Relaxed structures: P-6m2 TaN(10-10) on Fm-3m Ag(100)

1 cell of TaN(10-10) on 1 of Ag(100), with [1-210] along [011]; the film is strained by +0.2% and −1.5% in the plane and +0.5% along its normal. The learned potential PET-MAD placed the film on the substrate, for up to three pairs of terminations. DFT then relaxed up to 6 Å on each side of the interface, with the rest of the substrate held and the rest of the film rigid, and the same atoms of each slab alone.

The interface (6 Ag, 5 N and 5 Ta atoms), relaxed in r2SCAN+rVV10:
16
Lattice="2.8869 0 0 0 2.8869 0 0 0 38.4" pbc="T T F"
Ag 1.441 1.445 7.566
Ag 2.885 0 9.574
Ag 1.444 1.445 11.62
Ag 0 0.001 13.669
Ag 1.443 1.443 15.722
Ag 2.886 2.886 17.725
N 0.002 2.88 20.011
Ta 1.446 1.436 20.66
N 1.446 2.88 22.378
Ta 0.002 1.436 23.227
N 0.003 2.879 24.927
Ta 1.444 1.436 25.779
N 1.441 2.877 27.466
Ta 2.885 1.435 28.32
N 2.886 2.878 30.004
Ta 1.443 1.436 30.857

The strained slab of P-6m2 TaN(10-10) alone (5 N and 5 Ta atoms), relaxed in r2SCAN+rVV10:
10
Lattice="2.8869 0 0 0 2.8869 0 0 0 24" pbc="T T F"
N 0.002 2.877 6.579
Ta 1.446 1.434 7.187
N 1.446 2.877 8.948
Ta 0.002 1.433 9.792
N 0.003 2.877 11.496
Ta 1.444 1.433 12.349
N 1.441 2.875 14.035
Ta 2.885 1.432 14.889
N 2.886 2.876 16.573
Ta 1.443 1.434 17.426
